Relaxed structures: Fm-3m VN(100) on Pnma BaCu2Se2(100)

10 cells of VN(100) on 2 of BaCu2Se2(100), with [001] along [010]; the film is strained by +4.9% and +1.8% in the plane and −1.6% along its normal. The learned potential PET-MAD placed the film on the substrate, for up to three pairs of terminations. DFT then relaxed up to 6 Å on each side of the interface, with the rest of the substrate held and the rest of the film rigid, and the same atoms of each slab alone.

The interface (20 Ba, 40 Cu, 60 N, 40 Se and 60 V atoms), relaxed in r2SCAN+rVV10:
220
Lattice="4.1754 0 0 0 21.5032 0 0 0 48" pbc="T T F"
Se 3.13 4.969 6.562
Se 3.13 15.721 6.562
Ba 1.041 7.089 7.396
Ba 1.041 17.84 7.396
Ba 3.131 2.05 7.673
Ba 3.131 12.801 7.673
Se 1.044 10.358 8.128
Se 1.044 21.11 8.128
Cu 3.12 4.954 8.992
Cu 3.12 15.706 8.992
Cu 3.131 9.573 9.193
Cu 3.131 20.325 9.193
Se 1.044 3.571 9.695
Se 1.044 14.322 9.695
Se 3.131 7.217 10.015
Se 3.131 17.969 10.015
Cu 1.043 1.117 10.28
Cu 1.043 11.869 10.28
Cu 1.039 5.888 10.589
Cu 1.039 16.64 10.589
Se 3.13 0.394 11.293
Se 3.13 11.146 11.293
Ba 1.044 8.845 12.104
Ba 1.044 19.597 12.104
Ba 3.131 3.469 12.267
Ba 3.131 14.221 12.267
Se 1.044 5.796 13.049
Se 1.044 16.548 13.049
Cu 3.131 0.466 13.824
Cu 3.131 11.217 13.824
Cu 3.131 6.573 14.04
Cu 3.131 17.325 14.04
Se 1.044 1.822 14.357
Se 1.044 12.573 14.357
Se 3.131 8.93 14.769
Se 3.131 19.681 14.769
Cu 1.044 4.179 15.087
Cu 1.044 14.93 15.087
Cu 1.044 10.286 15.303
Cu 1.044 21.037 15.303
Se 3.131 4.955 16.077
Se 3.131 15.707 16.077
Ba 1.044 7.282 16.859
Ba 1.044 18.034 16.859
Ba 3.131 1.906 17.023
Ba 3.131 12.658 17.023
Se 1.044 10.331 17.805
Se 1.044 21.083 17.805
Cu 3.131 4.91 18.579
Cu 3.131 15.662 18.579
Cu 3.131 9.554 18.795
Cu 3.131 20.306 18.795
Se 1.044 3.554 19.113
Se 1.044 14.306 19.113
Se 3.131 7.198 19.525
Se 3.131 17.949 19.525
Cu 1.044 1.197 19.842
Cu 1.044 11.949 19.842
Cu 1.044 5.842 20.058
Cu 1.044 16.593 20.058
Se 3.131 0.42 20.833
Se 3.131 11.172 20.833
Ba 1.044 8.845 21.615
Ba 1.044 19.597 21.615
Ba 3.131 3.469 21.778
Ba 3.131 14.221 21.778
Se 1.044 5.796 22.56
Se 1.044 16.548 22.56
Cu 3.131 0.466 23.335
Cu 3.131 11.217 23.335
Cu 3.131 6.573 23.551
Cu 3.131 17.325 23.551
Se 1.044 1.822 23.868
Se 1.044 12.573 23.868
Se 3.131 8.93 24.28
Se 3.131 19.681 24.28
Cu 1.034 4.162 24.638
Cu 1.049 14.915 24.56
Cu 1.045 10.275 24.712
Cu 1.044 21.005 24.691
Se 3.137 15.681 25.51
Se 3.12 4.896 25.595
Ba 1.026 7.274 26.375
Ba 1.05 17.949 26.364
Ba 3.128 1.795 26.49
Ba 3.138 12.712 26.552
Se 1.05 20.941 27.252
Se 1.062 10.442 27.733
Cu 3.141 15.707 28.038
Cu 3.081 4.557 28.236
Se 1.026 3.117 28.581
Se 1.053 14.579 28.623
Cu 3.138 20.549 28.554
Se 3.096 6.974 28.761
Se 3.144 17.988 28.87
Cu 3.152 10.605 29.175
Cu 0.984 5.493 29.261
Cu 1.042 12.21 29.32
Cu 1.052 0.323 29.374
Cu 1.047 16.778 29.779
N 3.142 10.511 31.138
N 1.063 0.329 31.228
N 0.985 8.508 31.227
N 1.051 12.501 31.223
N 3.146 2.353 31.283
N 1.026 4.564 31.256
V 3.162 0.232 31.402
V 1.009 2.567 31.392
V 3.005 8.476 31.423
V 1.115 10.408 31.441
V 1.109 14.409 31.374
N 3.129 14.585 31.379
N 3.124 19.783 31.364
V 3.152 4.351 31.506
V 3.116 12.57 31.49
N 1.058 17.677 31.491
V 3.133 17.915 31.541
N 3.1 6.461 31.553
V 1.121 6.624 31.562
V 1.01 19.794 31.576
N 1.001 14.98 33.246
V 1.028 0.165 33.303
N 3.145 0.245 33.333
N 1.104 2.274 33.349
V 3.235 2.408 33.326
V 0.933 4.312 33.318
V 1.144 8.617 33.307
V 3.076 10.604 33.271
N 1.021 10.696 33.335
V 1.094 12.851 33.303
V 3.027 15.064 33.283
N 3.155 17.07 33.283
N 3.059 4.44 33.399
N 1.044 6.491 33.426
N 3.2 8.582 33.361
N 3.152 12.717 33.374
V 1.131 16.938 33.355
N 1.099 19.592 33.419
V 3.188 6.578 33.536
V 3.215 19.77 33.46
N 1.143 0.188 35.344
N 3.079 10.626 35.326
N 1.127 12.916 35.342
N 3.218 14.961 35.316
V 1.199 15.134 35.34
V 3.035 16.986 35.331
N 1.011 17.227 35.308
V 0.912 19.709 35.337
V 3.291 -0.001 35.437
N 3.231 2.154 35.362
V 1.224 2.426 35.399
V 2.939 4.176 35.406
N 0.934 4.427 35.351
N 2.995 6.379 35.445
V 0.827 6.629 35.411
V 3.201 8.429 35.415
N 1.065 8.655 35.353
V 0.91 10.849 35.423
V 3.309 12.617 35.405
N 3.088 19.364 35.37
V 1.052 0.051 37.346
N 3.14 0.051 37.346
N 1.052 2.201 37.346
V 3.14 2.201 37.346
V 1.052 4.352 37.346
N 3.14 4.352 37.346
N 1.052 6.502 37.346
V 3.14 6.502 37.346
V 1.052 8.652 37.346
N 3.14 8.652 37.346
N 1.052 10.803 37.346
V 3.14 10.803 37.346
V 1.052 12.953 37.346
N 3.14 12.953 37.346
N 1.052 15.103 37.346
V 3.14 15.103 37.346
V 1.052 17.254 37.346
N 3.14 17.254 37.346
N 1.052 19.404 37.346
V 3.14 19.404 37.346
N 1.06 0.059 39.358
V 3.148 0.061 39.428
V 1.06 2.211 39.428
N 3.147 2.209 39.358
N 1.06 4.36 39.358
V 3.148 4.361 39.428
V 1.06 6.512 39.428
N 3.147 6.51 39.358
N 1.06 8.66 39.358
V 3.148 8.662 39.428
V 1.06 10.812 39.428
N 3.147 10.811 39.358
N 1.06 12.961 39.358
V 3.148 12.963 39.428
V 1.06 15.113 39.428
N 3.147 15.111 39.358
N 1.06 17.262 39.358
V 3.148 17.263 39.428
V 1.06 19.413 39.428
N 3.147 19.412 39.358
V 1.055 0.051 41.222
V 3.143 2.201 41.222
V 1.055 4.352 41.222
V 3.143 6.502 41.222
V 1.055 8.652 41.222
V 3.143 10.803 41.222
V 1.055 12.953 41.222
V 3.143 15.103 41.222
V 1.055 17.254 41.222
V 3.143 19.404 41.222
N 3.146 0.054 41.438
N 1.059 2.205 41.438
N 3.146 4.355 41.438
N 1.059 6.505 41.438
N 3.146 8.655 41.438
N 1.059 10.806 41.438
N 3.146 12.956 41.438
N 1.059 15.107 41.438
N 3.146 17.257 41.438
N 1.059 19.407 41.438

The strained slab of Fm-3m VN(100) alone (60 N and 60 V atoms), relaxed in r2SCAN+rVV10:
120
Lattice="4.1754 0 0 0 21.5032 0 0 0 24" pbc="T T F"
N 1.087 0.068 6.868
N 3.024 6.264 6.884
N 3.025 10.23 6.938
N 1.077 17.608 6.939
N 3.14 2.135 6.984
N 0.968 4.206 6.994
N 0.975 8.279 6.979
N 3.13 19.557 6.977
N 0.95 12.291 7.07
N 3.151 15.545 7.074
V 3.226 0.05 7.192
V 0.993 1.995 7.151
V 3.111 4.329 7.162
V 0.889 6.281 7.197
V 3.12 8.239 7.195
V 3.071 12.101 7.225
V 1.022 15.735 7.233
V 0.987 19.606 7.187
V 0.889 10.301 7.256
V 3.209 17.534 7.255
V 0.866 13.069 8.907
V 3.23 14.765 8.911
V 0.961 0.034 8.999
N 1.103 2.074 9.037
N 3.006 4.262 9.045
V 3.145 6.315 9.016
N 3.01 12.761 8.978
N 1.084 15.076 8.985
N 3.08 0.092 9.052
V 3.233 2.244 9.071
V 0.88 4.082 9.089
N 1.029 6.238 9.057
V 0.878 8.306 9.09
N 3.001 8.405 9.079
N 1.002 10.394 9.106
V 3.123 10.435 9.066
V 0.976 17.422 9.066
N 3.098 17.443 9.107
N 1.096 19.446 9.073
V 3.219 19.521 9.09
N 1.044 12.893 10.935
N 3.046 14.945 10.939
N 1.12 0.082 11.017
N 2.983 6.255 11.024
N 3.027 10.651 11.046
V 3.197 12.697 11
V 0.887 15.165 11.005
N 1.076 17.202 11.045
N 3.209 2.04 11.056
V 1.2 2.267 11.086
V 2.905 4.054 11.082
N 0.894 4.29 11.062
V 0.82 6.468 11.063
V 3.194 8.236 11.115
N 1.032 8.512 11.079
V 0.871 10.885 11.068
V 3.237 16.958 11.061
N 3.072 19.325 11.08
V 0.909 19.608 11.117
V 3.284 21.371 11.065
N 1.003 2.087 13.023
V 3.091 2.087 13.023
V 1.003 4.237 13.023
N 3.091 4.237 13.023
N 1.003 6.388 13.023
V 3.091 6.388 13.023
V 1.003 8.538 13.023
N 3.091 8.538 13.023
N 1.003 10.688 13.023
V 3.091 10.688 13.023
V 1.003 12.839 13.023
N 3.091 12.839 13.023
N 1.003 14.989 13.023
V 3.091 14.989 13.023
V 1.003 17.139 13.023
N 3.091 17.139 13.023
N 1.003 19.29 13.023
V 3.091 19.29 13.023
V 1.003 21.44 13.023
N 3.091 21.44 13.023
N 3.098 2.095 15.035
N 1.01 4.245 15.035
N 3.098 6.396 15.035
N 1.01 8.546 15.035
N 3.098 10.696 15.035
N 1.01 12.847 15.035
N 3.098 14.997 15.035
N 1.01 17.147 15.035
N 3.098 19.297 15.035
N 1.01 21.448 15.035
V 1.011 2.097 15.105
V 3.099 4.247 15.105
V 1.011 6.397 15.105
V 3.099 8.548 15.105
V 1.011 10.698 15.105
V 3.099 12.848 15.105
V 1.011 14.999 15.105
V 3.099 17.149 15.105
V 1.011 19.299 15.105
V 3.099 21.45 15.105
V 3.094 2.087 16.898
V 1.006 4.237 16.898
V 3.094 6.388 16.898
V 1.006 8.538 16.898
V 3.094 10.688 16.898
V 1.006 12.839 16.898
V 3.094 14.989 16.898
V 1.006 17.139 16.898
V 3.094 19.29 16.898
V 1.006 21.44 16.898
N 1.01 2.09 17.114
N 3.097 4.241 17.114
N 1.01 6.391 17.114
N 3.097 8.541 17.114
N 1.01 10.692 17.114
N 3.097 12.842 17.114
N 1.01 14.992 17.114
N 3.097 17.142 17.114
N 1.01 19.293 17.114
N 3.097 21.443 17.114

The interface (20 Ba, 40 Cu, 60 N, 40 Se and 60 V atoms), relaxed in r2SCAN+rVV10:
220
Lattice="4.1754 0 0 0 21.5032 0 0 0 50.4" pbc="T T F"
Ba 3.128 3.75 7.665
Ba 3.128 14.502 7.665
Se 1.042 5.989 7.961
Se 1.042 16.741 7.961
Cu 3.128 7.029 8.455
Cu 3.128 17.78 8.455
Cu 3.134 0.568 9.157
Se 1.043 1.842 9.211
Cu 3.134 11.319 9.157
Se 1.043 12.594 9.211
Se 3.13 9.015 9.715
Se 3.13 19.766 9.715
Cu 1.041 4.359 9.997
Cu 1.041 15.11 9.997
Cu 1.045 10.213 10.281
Cu 1.045 20.964 10.281
Se 3.13 4.92 11.067
Se 3.13 15.671 11.067
Ba 1.041 7.297 11.737
Ba 1.041 18.049 11.737
Ba 3.131 1.909 12.106
Ba 3.131 12.661 12.106
Se 1.044 10.331 12.77
Se 1.044 21.083 12.77
Cu 3.131 4.91 13.545
Cu 3.131 15.662 13.545
Cu 3.131 9.554 13.761
Cu 3.131 20.306 13.761
Se 1.044 3.554 14.078
Se 1.044 14.306 14.078
Se 3.131 7.198 14.49
Se 3.131 17.949 14.49
Cu 1.044 1.197 14.807
Cu 1.044 11.949 14.807
Cu 1.044 5.842 15.023
Cu 1.044 16.593 15.023
Se 3.131 0.42 15.798
Se 3.131 11.172 15.798
Ba 1.044 8.845 16.58
Ba 1.044 19.597 16.58
Ba 3.131 3.469 16.743
Ba 3.131 14.221 16.743
Se 1.044 5.796 17.526
Se 1.044 16.548 17.526
Cu 3.131 0.466 18.3
Cu 3.131 11.217 18.3
Cu 3.131 6.573 18.516
Cu 3.131 17.325 18.516
Se 1.044 1.822 18.833
Se 1.044 12.573 18.833
Se 3.131 8.93 19.245
Se 3.131 19.681 19.245
Cu 1.044 4.179 19.563
Cu 1.044 14.93 19.563
Cu 1.044 10.286 19.779
Cu 1.044 21.037 19.779
Se 3.131 4.955 20.553
Se 3.131 15.707 20.553
Ba 1.044 7.282 21.335
Ba 1.044 18.034 21.335
Ba 3.131 1.906 21.499
Ba 3.131 12.658 21.499
Se 1.044 10.331 22.281
Se 1.044 21.083 22.281
Cu 3.131 4.91 23.055
Cu 3.131 15.662 23.055
Cu 3.131 9.554 23.271
Cu 3.131 20.306 23.271
Se 1.044 3.554 23.589
Se 1.044 14.306 23.589
Se 3.131 7.198 24.001
Se 3.131 17.949 24.001
Cu 1.044 1.197 24.318
Cu 1.044 11.949 24.318
Cu 1.044 5.842 24.534
Cu 1.044 16.593 24.534
Se 3.131 0.412 25.347
Se 3.13 11.187 25.258
Ba 1.037 8.904 25.895
Ba 1.046 19.606 26.029
Ba 3.148 14.173 26.378
Ba 3.108 3.354 26.553
Se 1.013 5.799 26.94
Se 1.07 16.541 27.022
Cu 3.098 6.766 27.501
Cu 3.123 11.153 27.771
Cu 3.126 0.398 27.936
Cu 3.159 17.324 27.859
Se 1.045 12.332 28.306
Se 1.028 1.542 28.587
Se 3.089 8.832 28.782
Cu 1.006 10.059 28.92
Se 3.152 19.515 28.92
Cu 1.061 20.75 29.028
Cu 1.126 14.212 29.672
Se 3.097 4.245 29.876
Ba 0.971 6.669 30.038
Se 3.209 15.241 30.026
Ba 1.08 17.51 30.442
Cu 1.015 3.145 30.455
N 1.282 3.325 32.493
N 3.46 9.61 32.533
N 3.443 1.312 32.598
N 1.35 11.618 32.59
N 3.454 13.541 32.627
V 3.325 3.311 32.735
N 3.45 5.506 32.721
N 1.351 7.545 32.674
V 3.33 15.401 32.7
N 1.342 15.656 32.675
N 1.362 20.864 32.69
V 1.426 1.349 32.787
V 1.486 5.212 32.846
V 3.41 11.567 32.832
V 1.381 13.593 32.832
V 3.366 7.711 32.873
V 1.408 9.671 32.855
N 3.457 18.764 32.892
V 3.438 20.835 32.951
V 1.37 19.016 33.157
V 1.437 3.433 34.595
N 3.447 15.966 34.603
N 1.316 1.371 34.696
V 3.375 1.355 34.689
N 3.485 3.422 34.677
N 1.276 5.461 34.734
V 3.313 5.519 34.728
N 3.474 7.555 34.733
N 1.298 9.612 34.73
V 3.364 9.608 34.675
V 1.362 11.696 34.708
N 3.431 11.719 34.726
N 1.303 13.793 34.723
V 3.357 13.823 34.68
V 1.4 15.913 34.728
V 3.472 17.89 34.689
N 1.345 18.042 34.748
V 1.43 7.446 34.771
V 1.322 20.89 34.832
N 3.438 20.858 34.815
N 3.492 1.227 36.735
V 3.352 3.257 36.736
N 1.321 3.415 36.665
N 3.496 5.39 36.737
N 1.241 7.625 36.735
N 3.323 9.587 36.698
N 1.437 11.861 36.723
N 3.499 13.887 36.707
V 1.486 14.116 36.723
V 3.246 15.918 36.705
N 1.231 16.168 36.731
N 3.313 18.182 36.651
V 1.131 18.465 36.691
V 3.594 20.203 36.694
N 1.422 20.526 36.726
V 1.47 1.436 36.807
V 1.468 5.591 36.752
V 3.259 7.415 36.751
V 1.151 9.837 36.773
V 3.615 11.582 36.788
N 1.341 1.07 38.696
V 3.429 1.07 38.696
V 1.341 3.22 38.696
N 3.429 3.22 38.696
N 1.341 5.37 38.696
V 3.429 5.37 38.696
V 1.341 7.521 38.696
N 3.429 7.521 38.696
N 1.341 9.671 38.696
V 3.429 9.671 38.696
V 1.341 11.821 38.696
N 3.429 11.821 38.696
N 1.341 13.972 38.696
V 3.429 13.972 38.696
V 1.341 16.122 38.696
N 3.429 16.122 38.696
N 1.341 18.272 38.696
V 3.429 18.272 38.696
V 1.341 20.423 38.696
N 3.429 20.423 38.696
N 3.437 1.078 40.708
N 1.349 3.228 40.708
N 3.437 5.378 40.708
N 1.349 7.529 40.708
N 3.437 9.679 40.708
N 1.349 11.829 40.708
N 3.437 13.98 40.708
N 1.349 16.13 40.708
N 3.437 18.28 40.708
N 1.349 20.43 40.708
V 1.349 1.079 40.778
V 3.437 3.23 40.778
V 1.349 5.38 40.778
V 3.437 7.53 40.778
V 1.349 9.681 40.778
V 3.437 11.831 40.778
V 1.349 13.981 40.778
V 3.437 16.132 40.778
V 1.349 18.282 40.778
V 3.437 20.432 40.778
V 3.432 1.07 42.572
V 1.345 3.22 42.572
V 3.432 5.37 42.572
V 1.345 7.521 42.572
V 3.432 9.671 42.572
V 1.345 11.822 42.572
V 3.432 13.972 42.572
V 1.345 16.122 42.572
V 3.432 18.273 42.572
V 1.345 20.423 42.572
N 1.348 1.073 42.788
N 3.436 3.223 42.788
N 1.348 5.374 42.788
N 3.436 7.524 42.788
N 1.348 9.674 42.788
N 3.436 11.825 42.788
N 1.348 13.975 42.788
N 3.436 16.125 42.788
N 1.348 18.276 42.788
N 3.436 20.426 42.788
